Relaxed surfaces of V3AsN (Cmcm)

Miller indices refer to the conventional cell with roughly a = 3.1 Å, b = 10.1 Å, c = 7.5 Å. A slab's termination, or an adsorbate's site, needn't be the most stable one. Unless it was free, the lattice is the bulk crystal's, which may come from another functional.

A (130) slab (10 As, 10 N and 30 V atoms), relaxed in PBEsol:
50
Lattice="6.8117 0 0 0 7.5122 0 0 0 24.6213" pbc="T T F"
As 1.9 5.634 7.065
N 4.752 0.039 7.772
N 4.752 3.717 7.772
V 6.657 4.188 7.795
V 4.391 5.634 7.778
V 6.657 7.081 7.795
As 0.841 1.878 7.865
V 2.835 0.364 8.118
V 2.835 3.392 8.118
V 5.162 1.878 8.243
V 2.206 5.634 9.565
As 6.561 5.634 9.666
V 4.599 4.119 9.855
V 4.599 7.149 9.855
N 2.612 3.784 10.005
N 2.612 7.484 10.005
V 0.655 0.408 10.259
V 2.884 1.878 10.287
V 0.655 3.349 10.259
As 5.467 1.878 10.637
As 4.573 5.634 11.875
V 2.529 4.121 11.962
V 0.292 5.634 12.037
V 2.529 7.148 11.962
N 0.596 0 12.311
N 0.596 3.756 12.311
V 0.9 1.878 12.584
V 5.475 0.365 12.659
As 3.431 1.878 12.746
V 5.475 3.391 12.659
As 2.537 5.634 13.985
V 5.12 5.634 14.334
V 0.537 4.164 14.363
V 0.537 7.105 14.363
N 5.392 0.028 14.617
N 5.392 3.728 14.617
V 3.405 0.363 14.766
V 3.405 3.393 14.766
As 1.443 1.878 14.956
V 5.798 1.878 15.056
V 2.842 5.634 16.378
V 5.169 4.12 16.503
V 5.169 7.148 16.503
V 1.347 0.432 16.826
V 3.613 1.878 16.844
V 1.347 3.325 16.826
N 3.252 3.795 16.849
As 0.351 5.634 16.757
N 3.252 7.474 16.849
As 6.104 1.878 17.556

A (130) slab with AsNV beyond the crystal's formula (20 As, 20 N and 58 V atoms), relaxed in PBEsol:
98
Lattice="7.5122 0 0 0 13.6234 0 0 0 24.6213" pbc="T T F"
As 5.53 4.779 7.129
As 5.655 11.689 7.074
V 4.19 0.105 7.795
V 7.083 0.089 7.798
N 0.001 1.995 7.767
N 3.681 2.003 7.785
V 5.598 2.343 7.806
N 3.749 8.806 7.813
As 1.915 12.77 7.823
V 4.035 6.851 7.88
N 0.092 9.003 7.896
V 5.698 9.217 7.878
As 1.76 5.93 7.96
V 0.332 3.888 8.145
V 3.315 3.924 8.147
V 3.402 10.732 8.131
V 0.395 10.877 8.148
V 1.848 1.61 8.242
V 1.865 8.496 8.285
As 5.876 7.021 9.33
V 5.601 4.603 9.628
V 5.637 11.361 9.568
As 5.626 0.211 9.669
V 4.103 2.183 9.857
V 7.142 2.179 9.855
V 4.15 8.931 9.88
V 7.18 9.029 9.897
N 3.747 4.176 10.029
N 7.466 4.175 10.024
N 3.793 10.94 10.005
N 7.498 11.007 10.031
V 3.359 6.16 10.163
V 1.854 3.858 10.296
V 0.42 6.112 10.303
V 1.892 10.708 10.317
V 0.404 12.948 10.258
V 3.352 12.911 10.258
As 1.88 1.295 10.639
As 1.881 8.115 10.65
As 5.624 2.238 11.858
V 5.62 6.577 11.881
As 5.643 9.043 11.869
V 4.101 4.3 11.971
V 7.132 4.29 11.974
V 4.119 11.074 11.953
V 7.157 11.075 11.97
V 5.631 13.33 12.05
N 0 6.216 12.311
N 3.756 6.216 12.311
N 0 13.027 12.311
N 3.756 13.027 12.311
V 0.38 8.141 12.648
V 1.881 12.724 12.571
V 0.355 1.356 12.651
V 3.393 1.357 12.668
V 1.892 5.854 12.74
V 3.411 8.131 12.65
As 1.869 3.388 12.753
As 1.888 10.193 12.763
As 5.631 4.317 13.971
As 5.632 11.136 13.983
V 5.62 1.723 14.304
V 7.092 6.319 14.318
V 5.658 8.573 14.325
V 4.16 13.143 14.363
V 7.108 13.107 14.363
V 4.153 6.271 14.458
N 0.015 1.424 14.59
N 3.719 1.491 14.616
N 0.047 8.256 14.598
N 3.765 8.255 14.592
V 0.332 3.402 14.724
V 3.362 3.5 14.741
V 3.409 10.248 14.765
V 0.37 10.252 14.766
V 1.911 7.828 14.994
As 1.887 12.22 14.953
V 1.875 1.07 15.053
As 1.636 5.41 15.291
V 5.648 3.935 16.336
V 5.664 10.821 16.38
V 7.118 1.554 16.473
V 4.11 1.699 16.49
V 4.197 8.507 16.474
V 7.18 8.543 16.476
V 1.815 3.214 16.743
N 7.421 3.428 16.725
V 3.478 5.58 16.742
As 5.752 6.501 16.661
N 3.763 3.625 16.809
V 1.914 10.088 16.815
N 3.831 10.428 16.836
V 0.429 12.342 16.823
V 3.323 12.327 16.827
As 5.597 13.285 16.798
N 7.511 10.437 16.855
As 1.858 0.742 17.547
As 1.983 7.652 17.493

A (130) slab with As2N2V2 beyond the crystal's formula (20 As, 20 N and 56 V atoms), relaxed in PBEsol:
96
Lattice="7.5122 0 0 0 13.6234 0 0 0 24.6213" pbc="T T F"
As 5.634 11.734 7.055
As 5.634 4.628 7.162
As 1.878 12.828 7.743
V 4.176 0.083 7.807
V 7.093 0.083 7.807
N 0.044 1.986 7.787
N 3.712 1.986 7.787
V 5.634 2.259 7.847
N 0.068 9.043 7.913
N 3.688 9.043 7.913
V 5.634 9.317 7.9
V 0.323 3.889 8.147
V 3.433 3.889 8.147
As 1.878 5.892 8.12
V 0.396 10.912 8.148
V 3.36 10.912 8.148
V 1.878 1.6 8.256
V 1.878 8.592 8.273
As 5.634 7.013 9.289
V 5.634 11.397 9.555
As 5.634 0.237 9.674
V 5.634 4.604 9.657
V 4.107 2.193 9.866
V 7.161 2.193 9.866
V 4.126 9.017 9.871
V 7.143 9.017 9.871
N 3.788 4.191 10.037
N 7.48 4.191 10.037
N 3.781 11.009 10.024
N 7.487 11.009 10.024
V 1.878 3.959 10.261
V 0.364 6.147 10.301
V 3.392 6.147 10.301
V 1.878 10.704 10.319
V 0.405 12.958 10.263
V 3.351 12.958 10.263
As 1.878 1.341 10.647
As 1.878 8.106 10.606
As 5.634 2.237 11.867
V 5.634 6.589 11.859
As 5.634 9.046 11.878
V 4.134 4.287 11.986
V 7.134 4.287 11.986
V 4.121 11.083 11.962
V 7.148 11.083 11.962
V 5.634 13.335 12.046
N 0 6.216 12.311
N 3.756 6.216 12.311
N 0 13.027 12.311
N 3.756 13.027 12.311
V 0.378 8.144 12.635
V 3.378 8.144 12.635
V 1.878 12.719 12.575
V 0.364 1.349 12.659
V 3.392 1.349 12.659
As 1.878 3.385 12.744
V 1.878 5.842 12.762
As 1.878 10.194 12.754
As 5.634 4.325 14.015
As 5.634 11.09 13.974
V 5.634 1.727 14.302
V 4.12 6.284 14.32
V 7.148 6.284 14.32
V 5.634 8.472 14.36
V 4.161 13.096 14.359
V 7.107 13.096 14.359
N 0.025 1.422 14.597
N 3.731 1.422 14.597
N 0.032 8.24 14.584
N 3.724 8.24 14.584
V 0.37 3.414 14.751
V 3.387 3.414 14.751
V 0.351 10.238 14.756
V 3.405 10.238 14.756
As 1.878 12.194 14.947
V 1.878 7.827 14.964
V 1.878 1.034 15.067
As 1.878 5.418 15.332
V 5.634 3.839 16.349
V 5.634 10.831 16.366
V 4.152 1.519 16.473
V 7.116 1.519 16.473
As 5.634 6.54 16.501
V 4.079 8.542 16.474
V 7.189 8.542 16.474
V 1.878 3.114 16.721
N 3.824 3.388 16.709
N 7.444 3.388 16.709
V 1.878 10.172 16.774
N 3.8 10.445 16.835
N 7.469 10.445 16.835
V 0.42 12.348 16.814
V 3.337 12.348 16.814
As 5.634 13.226 16.879
As 1.878 7.803 17.46
As 1.878 0.697 17.567

A (130) slab with As2N2V2 beyond the crystal's formula (20 As, 20 N and 56 V atoms), relaxed in PBEsol:
96
Lattice="6.8117 0 0 0 15.0244 0 0 0 24.6213" pbc="T T F"
As 1.904 5.628 7.078
As 2.127 13.133 7.176
N 4.763 3.718 7.759
V 6.656 4.173 7.815
V 4.391 5.635 7.764
V 6.666 7.078 7.813
N 4.771 7.547 7.769
N 4.694 0.056 7.914
As 0.84 9.399 7.947
N 4.704 11.199 7.926
V 4.489 13.14 7.903
As 0.834 1.866 7.984
V 2.807 0.325 8.14
V 2.845 3.39 8.141
V 2.851 7.878 8.139
V 2.82 10.929 8.138
V 5.097 1.848 8.263
V 5.135 9.409 8.285
As 6.657 13.151 9.254
V 2.234 5.63 9.57
As 6.598 5.619 9.701
V 2.266 13.15 9.68
V 4.618 4.118 9.839
V 4.63 7.145 9.849
V 4.645 11.642 9.898
V 4.635 14.647 9.889
N 2.637 3.786 10.022
N 2.648 7.48 10.017
N 2.644 11.276 10.03
N 2.633 15.014 10.038
V 0.696 7.929 10.246
V 0.685 10.88 10.249
V 0.679 0.397 10.305
V 2.908 1.882 10.312
V 0.693 3.331 10.322
V 2.939 9.381 10.33
As 5.506 1.873 10.624
As 5.519 9.395 10.652
As 4.603 5.627 11.845
V 0.187 13.172 11.818
As 4.556 13.152 11.865
V 2.57 4.095 11.975
V 2.54 7.158 11.97
V 2.51 11.649 11.967
V 2.538 14.657 11.979
V 0.341 5.611 12.116
N 0.596 0 12.311
N 0.596 7.512 12.311
N 0.557 11.326 12.255
N 0.635 3.699 12.366
V 0.851 9.413 12.506
V 5.466 0.367 12.642
V 5.434 10.929 12.646
V 5.494 3.376 12.654
V 5.464 7.866 12.651
V 1.006 1.853 12.803
As 3.448 1.873 12.756
As 3.401 9.398 12.776
As 2.485 5.63 13.969
As 2.498 13.151 13.997
V 5.065 5.643 14.292
V 0.5 11.693 14.299
V 5.096 13.142 14.309
V 0.514 14.627 14.317
V 0.507 4.144 14.372
V 0.496 7.096 14.376
N 5.371 0.011 14.583
N 5.36 3.749 14.591
N 5.356 7.544 14.604
N 5.367 11.238 14.599
V 3.369 0.378 14.733
V 3.359 3.382 14.723
V 3.374 7.879 14.773
V 3.386 10.907 14.782
V 5.738 1.875 14.941
As 1.406 9.405 14.921
V 5.77 9.394 15.052
As 1.347 1.873 15.367
V 2.869 5.615 16.336
V 2.907 13.177 16.358
V 5.184 4.096 16.483
V 5.153 7.147 16.482
V 5.159 11.634 16.48
V 5.197 14.7 16.481
As 0.359 13.158 16.638
V 3.515 1.884 16.718
N 3.3 3.825 16.695
As 0.352 5.625 16.674
N 3.31 14.969 16.707
V 1.338 7.946 16.808
V 1.348 10.851 16.806
N 3.233 7.477 16.852
V 3.613 9.39 16.857
N 3.241 11.306 16.862
As 5.877 1.891 17.445
As 6.1 9.396 17.543

A (130) slab with As4N2V2 beyond the crystal's formula (22 As, 20 N and 56 V atoms), relaxed in PBEsol:
98
Lattice="7.5122 0 0 0 13.6234 0 0 0 27.1173" pbc="T T F"
As 1.878 8.601 7.524
As 5.634 2.284 8.294
As 5.634 8.772 8.441
As 1.878 3.364 8.992
V 4.178 4.235 9.07
V 7.09 4.235 9.07
N 0.033 6.132 9.05
N 3.723 6.132 9.05
V 5.634 6.415 9.114
N 0.051 13.214 9.13
N 3.705 13.214 9.13
V 5.634 13.502 9.117
V 0.385 1.466 9.386
V 3.372 1.466 9.386
V 0.328 8.025 9.355
V 3.428 8.025 9.355
As 1.878 10.201 9.363
V 1.878 5.752 9.491
V 1.878 12.857 9.484
As 5.634 11.137 10.57
V 5.634 1.93 10.799
As 5.634 4.388 10.936
V 5.634 8.711 10.959
V 4.105 6.338 11.13
V 7.163 6.338 11.13
V 4.129 13.17 11.088
V 7.139 13.17 11.088
N 3.781 1.541 11.264
N 7.488 1.541 11.264
N 3.776 8.33 11.288
N 7.492 8.33 11.288
V 0.41 3.486 11.508
V 3.346 3.486 11.508
V 1.878 8.078 11.519
V 1.878 1.229 11.558
V 0.359 10.276 11.572
V 3.397 10.276 11.572
As 1.878 12.243 11.805
As 1.878 5.497 11.893
As 5.634 6.385 13.132
V 5.634 10.734 13.124
As 5.634 13.194 13.107
V 4.118 1.604 13.202
V 7.15 1.604 13.202
V 5.634 3.856 13.306
V 4.147 8.427 13.254
V 7.121 8.427 13.254
N 0 3.548 13.559
N 3.756 3.548 13.559
N 0 10.359 13.559
N 3.756 10.359 13.559
V 1.878 3.239 13.811
V 0.362 5.491 13.915
V 3.394 5.491 13.915
V 0.391 12.292 13.863
V 3.365 12.292 13.863
As 1.878 0.71 13.985
As 1.878 7.525 14.01
V 1.878 9.984 13.993
As 5.634 1.598 15.224
As 5.634 8.476 15.312
V 4.115 10.442 15.545
V 7.153 10.442 15.545
V 4.166 3.609 15.61
V 7.102 3.609 15.61
V 5.634 5.866 15.559
V 5.634 12.641 15.599
N 0.02 12.388 15.829
N 3.736 12.388 15.829
N 0.025 5.554 15.853
N 3.731 5.554 15.853
V 0.349 0.757 15.987
V 3.407 0.757 15.987
V 0.373 7.548 16.029
V 3.383 7.548 16.029
As 1.878 2.707 16.181
V 1.878 12.007 16.159
V 1.878 5.166 16.318
As 1.878 9.581 16.547
V 5.634 1.343 17.627
V 5.634 7.862 17.633
V 4.141 5.629 17.731
V 7.128 5.629 17.731
As 5.634 10.517 17.754
V 4.085 12.694 17.763
V 7.184 12.694 17.763
V 1.878 0.68 18.003
V 0.422 2.86 18.047
V 3.334 2.86 18.047
V 1.878 7.216 18
N 3.807 7.504 17.987
N 7.461 7.504 17.987
N 3.789 0.963 18.067
N 7.479 0.963 18.067
As 5.634 3.731 18.125
As 1.878 11.946 18.676
As 1.878 4.811 18.823
As 5.634 12.118 19.594

A (130) slab with As2N2 beyond the crystal's formula (20 As, 20 N and 54 V atoms), relaxed in PBEsol:
94
Lattice="7.5122 0 0 0 13.6234 0 0 0 24.6213" pbc="T T F"
As 5.549 11.665 7.147
As 5.646 4.614 7.186
N 3.759 1.928 7.807
V 4.039 0.005 7.906
N 0.12 2.116 7.908
V 5.723 2.239 7.897
N 0.013 8.984 7.898
N 3.636 8.991 7.908
V 5.575 9.257 7.9
As 1.736 12.819 7.897
As 1.943 5.888 8.119
V 3.47 3.833 8.159
V 0.334 3.998 8.153
V 0.314 10.851 8.164
V 3.302 10.884 8.172
V 1.882 1.647 8.302
V 1.832 8.597 8.269
As 5.618 6.978 9.291
As 5.873 0.174 9.376
V 5.593 11.386 9.644
V 5.647 4.561 9.677
V 4.16 2.11 9.883
V 7.184 2.2 9.904
V 4.112 9.004 9.858
V 7.116 8.992 9.875
N 3.808 4.127 10.039
N 3.731 10.992 10.048
N 7.464 10.995 10.044
N 7.503 4.191 10.057
V 3.34 12.967 10.208
V 1.897 3.95 10.281
V 0.374 6.134 10.302
V 3.393 6.101 10.304
V 1.845 10.645 10.333
V 0.435 12.927 10.328
As 1.877 8.073 10.602
As 1.886 1.32 10.664
As 5.642 2.232 11.859
V 5.633 6.581 11.872
As 5.616 9.042 11.864
V 5.622 13.384 11.911
V 4.134 4.274 11.982
V 7.144 4.268 11.993
V 4.096 11.098 11.973
V 7.137 11.079 11.977
N 0 6.216 12.311
N 3.756 6.216 12.311
N 0 13.027 12.311
N 3.756 13.027 12.311
V 3.416 1.333 12.649
V 0.376 1.352 12.644
V 0.368 8.163 12.629
V 3.378 8.157 12.639
V 1.879 5.85 12.749
V 1.891 12.671 12.71
As 1.896 3.389 12.758
As 1.87 10.199 12.763
As 5.635 4.358 14.019
As 5.626 11.111 13.958
V 5.667 1.787 14.288
V 4.119 6.33 14.317
V 7.139 6.297 14.32
V 5.615 8.481 14.34
V 7.077 13.128 14.293
V 4.172 13.088 14.413
N 0.049 1.436 14.577
N 3.782 1.439 14.573
N 0.009 8.24 14.564
N 3.705 8.304 14.582
V 0.396 3.439 14.747
V 0.328 10.231 14.718
V 3.352 10.321 14.738
V 3.4 3.427 14.763
V 1.865 7.87 14.944
V 1.919 1.045 14.977
As 1.639 12.257 15.245
As 1.894 5.453 15.33
V 5.63 10.784 16.319
V 4.21 1.547 16.449
V 5.68 3.834 16.352
V 7.198 1.58 16.457
As 5.57 6.543 16.503
V 7.178 8.433 16.468
V 4.042 8.598 16.463
V 1.937 3.174 16.721
N 3.876 3.44 16.714
N 7.5 3.447 16.723
V 1.789 10.192 16.724
N 7.392 10.315 16.713
V 3.474 12.426 16.716
As 5.776 13.235 16.725
N 3.753 10.503 16.815
As 1.866 7.817 17.436
As 1.964 0.766 17.475

A (130) slab with As4N2 beyond the crystal's formula (22 As, 20 N and 54 V atoms), relaxed in PBEsol:
96
Lattice="10.1406 0 0 0.9895 10.0922 0 0 0 27.1173" pbc="T T F"
As 5.766 7.608 7.52
As 7.334 0.415 8.406
As 2.84 5.213 8.443
N 6.071 4.512 9.046
N 3.058 2.053 9.15
V 4.39 3.42 9.145
As 9.39 3.843 9.131
V 7.139 2.916 9.166
N 8.694 7.179 9.168
V 9.92 8.693 9.153
N 1.349 9.8 9.157
V 5.003 6.094 9.329
V 7.239 8.391 9.332
V 9.494 1.352 9.442
V 1.607 3.276 9.419
As 4.647 8.754 9.364
V 1.932 0.613 9.531
V 7.672 5.623 9.486
As 1.299 6.99 10.537
As 5.668 1.769 10.624
V 7.484 0.177 10.912
V 2.915 5.165 10.948
V 3.343 2.386 11.14
V 5.664 4.379 11.117
V 8.958 7.488 11.143
V 1.017 9.503 11.125
N 9.116 1.137 11.32
N 1.753 3.657 11.307
N 4.568 6.106 11.251
N 7.374 8.71 11.285
V 8.104 2.88 11.476
V 10.312 4.87 11.536
V 6.122 7.23 11.486
V 0.596 2.146 11.612
V 3.533 7.814 11.564
V 5.731 9.793 11.594
As 2.312 0.192 11.864
As 7.877 5.341 11.866
As 4.463 3.459 13.089
V 1.549 6.695 13.109
As 10.043 8.52 13.141
V 8.785 0.962 13.25
V 6.126 1.634 13.169
V 1.995 3.965 13.239
V 4.214 5.984 13.205
V 7.544 8.998 13.228
N 10.539 5.152 13.527
N 4.977 0.104 13.591
N 7.758 2.628 13.559
N 3.182 7.674 13.559
V 3.38 1.291 13.878
V 9.389 3.622 13.948
V 6.73 4.294 13.867
V 8.961 6.35 13.89
V 2.15 9.364 13.912
As 0.912 1.797 14.029
As 6.461 6.828 13.977
V 4.815 8.653 14.008
As 3.062 5.064 15.254
As 8.628 10.007 15.252
V 4.779 3.11 15.505
V 0.633 5.555 15.523
V 5.203 0.386 15.581
V 7.411 2.376 15.641
V 2.831 7.534 15.554
V 10.383 8.118 15.631
N 3.622 1.599 15.81
N 6.399 4.119 15.797
N 9.131 6.639 15.833
N 1.796 9.243 15.866
V 9.852 0.877 16.001
V 2.032 2.87 15.977
V 5.347 5.845 15.993
V 7.547 7.861 15.974
V 2.46 0.091 16.169
V 8.031 5.079 16.205
As 9.847 3.487 16.493
As 5.065 8.358 16.581
V 3.442 4.643 17.586
V 8.833 9.725 17.631
V 3.767 1.98 17.698
V 6.022 3.904 17.675
As 1.717 6.594 17.754
V 9.265 6.958 17.785
V 1.361 9.255 17.789
N 7.811 8.169 17.949
As 6.125 1.413 17.986
V 0.985 1.836 17.972
V 8.376 2.34 17.951
N 2.317 3.203 17.968
N 5.015 5.548 17.96
V 6.585 6.655 17.965
N 9.444 0.744 18.071
As 2.534 0.043 18.674
As 8.182 4.841 18.711
As 10.738 7.741 19.597

A (130) slab with As6N2V2 beyond the crystal's formula (24 As, 20 N and 56 V atoms), relaxed in PBEsol:
100
Lattice="7.5122 0 0 0 13.6234 0 0 0 27.1173" pbc="T T F"
As 1.878 1.781 7.526
As 1.878 7.603 7.462
As 5.634 9.121 8.284
As 5.634 1.975 8.439
N 3.761 6.369 9.14
N 7.507 6.369 9.14
V 5.634 6.72 9.067
As 1.878 10.207 9.059
V 4.182 11.066 9.078
V 7.087 11.066 9.078
N 0.031 12.962 9.059
N 3.725 12.962 9.059
V 5.634 13.25 9.127
V 0.342 8.302 9.301
V 3.414 8.302 9.301
V 0.323 1.23 9.358
V 3.433 1.23 9.358
As 1.878 3.391 9.364
V 1.878 6.052 9.355
V 1.878 12.6 9.501
As 5.634 4.341 10.609
V 5.634 8.761 10.806
As 5.634 11.219 10.95
V 5.634 1.921 10.953
V 4.126 6.385 11.095
V 7.142 6.385 11.095
V 4.105 13.169 11.143
V 7.163 13.169 11.143
N 3.786 8.364 11.245
N 7.482 8.364 11.245
N 3.779 1.541 11.293
N 7.489 1.541 11.293
V 1.878 1.294 11.51
V 1.878 8.077 11.493
V 0.405 10.299 11.507
V 3.351 10.299 11.507
V 0.361 3.491 11.574
V 3.395 3.491 11.574
As 1.878 5.478 11.772
As 1.878 12.322 11.901
V 5.634 3.915 13.149
As 5.634 6.379 13.114
V 4.121 8.418 13.19
V 7.147 8.418 13.19
As 5.634 13.199 13.179
V 4.156 1.623 13.253
V 7.112 1.623 13.253
V 5.634 10.671 13.322
N 0 3.548 13.559
N 3.756 3.548 13.559
N 0 10.359 13.559
N 3.756 10.359 13.559
V 1.878 10.047 13.796
V 0.4 5.472 13.864
V 3.356 5.472 13.864
As 1.878 7.52 13.938
V 0.365 12.3 13.927
V 3.391 12.3 13.927
As 1.878 0.716 14.003
V 1.878 3.18 13.968
As 5.634 8.396 15.216
As 5.634 1.617 15.346
V 4.117 3.604 15.543
V 7.151 3.604 15.543
V 5.634 5.801 15.608
V 4.161 10.419 15.61
V 7.107 10.419 15.61
V 5.634 12.642 15.624
N 0.023 5.554 15.824
N 3.733 5.554 15.824
N 0.03 12.354 15.872
N 3.726 12.354 15.872
V 0.37 0.71 16.022
V 3.386 0.71 16.022
V 0.349 7.549 15.975
V 3.407 7.549 15.975
V 1.878 5.174 16.165
As 1.878 9.499 16.168
V 1.878 11.957 16.311
As 1.878 2.754 16.508
V 5.634 8.118 17.616
V 5.634 1.043 17.762
As 5.634 3.704 17.753
V 4.079 5.865 17.759
V 7.189 5.865 17.759
V 4.098 12.417 17.816
V 7.17 12.417 17.816
N 0.005 0.726 17.977
N 3.751 0.726 17.977
V 1.878 7.468 17.991
V 0.425 9.652 18.04
V 3.331 9.652 18.04
V 1.878 0.376 18.05
N 3.787 7.757 18.058
N 7.481 7.757 18.058
As 5.634 10.511 18.059
As 1.878 5.12 18.678
As 1.878 11.598 18.833
As 5.634 5.314 19.591
As 5.634 13.116 19.655

A (130) slab with As10V4 beyond the crystal's formula (26 As, 16 N and 52 V atoms), relaxed in PBEsol:
94
Lattice="6.8117 0 0 0 15.0244 0 0 0 29.3791" pbc="T T F"
As 5.175 1.915 7.675
As 6.587 5.523 9.222
As 6.59 13.286 9.179
As 3.375 1.904 9.386
V 5.515 0.429 9.558
V 5.516 3.36 9.589
As 3.951 9.362 9.681
As 2.533 13.16 10.527
As 2.527 5.629 10.573
V 4.954 13.155 11.109
V 4.946 5.631 11.151
V 0.365 7.038 11.215
V 0.367 11.745 11.164
V 0.523 14.603 11.241
V 0.518 4.19 11.278
N 5.282 7.502 11.345
N 5.283 11.279 11.286
N 5.351 0.028 11.411
As 1.317 9.392 11.382
V 3.376 0.355 11.483
V 3.379 3.406 11.518
N 5.349 3.74 11.455
V 3.343 7.849 11.55
V 5.599 9.392 11.54
V 3.339 10.937 11.5
As 1.427 1.885 11.728
V 5.797 1.882 11.691
V 2.768 13.17 13.033
V 2.756 5.614 13.076
As 0.334 5.647 13.23
As 0.354 13.126 13.187
V 5.132 4.138 13.342
V 5.131 7.117 13.341
V 5.14 11.642 13.283
V 5.149 14.663 13.295
N 3.19 11.304 13.478
N 3.186 14.986 13.503
N 3.17 3.811 13.583
N 3.178 7.456 13.558
V 3.398 1.883 13.719
V 3.461 9.383 13.709
V 1.262 7.915 13.839
V 1.278 10.858 13.803
V 1.249 0.382 13.898
V 1.235 3.371 13.932
As 6.065 9.391 13.985
As 6.014 1.882 14.117
As 5.254 13.143 15.262
As 5.204 5.634 15.394
V 3.222 11.654 15.447
V 3.194 7.109 15.54
V 3.207 14.643 15.481
V 3.179 4.166 15.576
V 0.996 5.642 15.67
V 1.059 13.141 15.66
N 1.278 7.568 15.821
N 1.286 11.213 15.796
N 1.271 0.038 15.876
N 1.266 3.72 15.901
V 6.137 7.908 16.038
V 6.136 10.886 16.037
V 6.12 0.361 16.085
V 6.128 3.382 16.096
As 4.123 9.378 16.149
As 4.103 1.898 16.192
V 1.688 1.855 16.346
V 1.7 9.411 16.303
As 3.03 13.139 17.652
V 5.472 13.143 17.688
V 5.669 5.633 17.839
V 1.114 7.176 17.829
V 1.117 4.087 17.879
N 5.919 11.284 17.924
V 1.077 11.619 17.861
V 1.081 14.669 17.896
As 3.139 5.633 17.997
N 5.986 7.523 18.034
N 5.917 14.996 17.968
V 3.934 0.421 18.138
N 5.985 3.745 18.093
V 3.939 10.835 18.101
V 4.09 3.279 18.215
V 4.091 7.986 18.164
V 6.322 9.393 18.228
V 6.314 1.87 18.271
As 1.929 9.395 18.806
As 1.923 1.865 18.852
As 0.506 5.662 19.699
V 5.752 11.665 19.79
V 5.753 14.595 19.821
As 1.081 13.12 19.994
As 4.678 1.738 20.2
As 4.681 9.501 20.157
As 6.094 13.11 21.704

A (130) slab with As9NV beyond the crystal's formula (28 As, 20 N and 58 V atoms), relaxed in PBEsol:
106
Lattice="6.8117 0 0 0 15.0244 0 0 0 29.145" pbc="T T F"
As 1.435 14.364 7.949
As 3.986 5.527 7.975
As 1.711 1.78 8.411
V 2.81 7.584 8.382
As 1.393 9.5 8.369
As 6.747 5.623 9.317
As 6.667 13.138 9.392
V 2.342 5.597 9.928
V 4.65 7.101 9.912
V 4.592 4.165 9.998
V 2.387 13.212 10.052
N 2.693 3.708 10.159
N 2.656 11.32 10.174
N 2.722 0.01 10.339
As 5.561 1.86 10.266
V 0.772 3.37 10.313
N 2.677 7.52 10.25
V 0.715 7.87 10.309
As 5.546 9.405 10.318
V 0.75 10.944 10.277
V 0.782 0.356 10.38
V 3.023 9.489 10.416
V 3.091 1.823 10.502
As 4.543 13.153 11.587
V 0.135 5.623 11.81
As 4.525 5.645 11.901
V 0.173 13.174 11.87
V 2.554 4.124 12.141
V 2.532 7.136 12.119
V 2.5 11.644 12.136
N 0.526 11.298 12.237
V 2.55 14.668 12.242
N 0.577 3.796 12.254
N 0.56 7.456 12.266
N 0.554 15.017 12.305
V 0.815 1.891 12.533
V 0.772 9.389 12.465
V 5.389 10.896 12.51
V 5.412 0.405 12.565
V 5.453 3.34 12.573
V 5.451 7.923 12.562
As 3.429 1.895 12.917
As 3.401 9.399 12.874
V 4.953 13.166 14.138
V 0.494 4.12 14.216
As 2.524 5.634 14.199
V 0.468 7.134 14.226
V 0.44 11.648 14.193
As 2.496 13.131 14.166
V 0.469 14.632 14.223
V 5.038 5.607 14.345
N 5.3 11.302 14.523
N 5.336 0 14.572
N 5.372 3.722 14.622
N 5.336 7.512 14.572
V 5.634 9.417 14.8
V 3.392 0.392 14.922
V 3.392 7.89 14.919
As 1.336 9.391 14.946
V 3.366 10.904 14.929
As 1.365 1.894 14.979
V 5.719 1.858 15.007
V 3.42 3.376 14.952
As 0.431 13.129 16.228
As 0.459 5.625 16.271
V 5.283 4.128 16.635
V 5.221 7.101 16.583
V 5.219 11.685 16.572
V 3.045 13.133 16.612
V 5.26 14.619 16.58
V 3.088 5.636 16.68
N 3.306 0.007 16.84
V 1.31 0.356 16.903
N 3.335 3.726 16.908
N 3.3 7.568 16.879
N 3.284 11.229 16.891
V 1.361 3.381 17.009
V 1.328 7.889 17.026
V 1.307 10.901 17.004
As 6.147 9.379 17.244
V 3.687 1.85 17.275
V 3.725 9.402 17.335
As 6.129 1.871 17.558
V 0.769 13.201 18.642
V 0.837 5.535 18.729
As 5.126 5.62 18.827
V 3.145 7.154 18.836
V 3.089 11.655 18.832
V 3.079 14.668 18.765
N 1.138 15.015 18.806
V 3.111 4.08 18.868
N 1.183 7.504 18.895
As 5.111 13.165 18.879
N 1.204 3.704 18.971
N 1.168 11.316 18.986
V 1.474 1.812 19.093
V 6.08 10.86 19.147
V 6.022 7.923 19.233
V 1.518 9.427 19.217
As 4.005 1.887 19.753
As 3.925 9.402 19.828
As 2.149 13.245 20.734
As 2.468 5.525 20.776
V 1.051 7.441 20.763
As 2.425 0.66 21.196
As 6.686 9.497 21.17
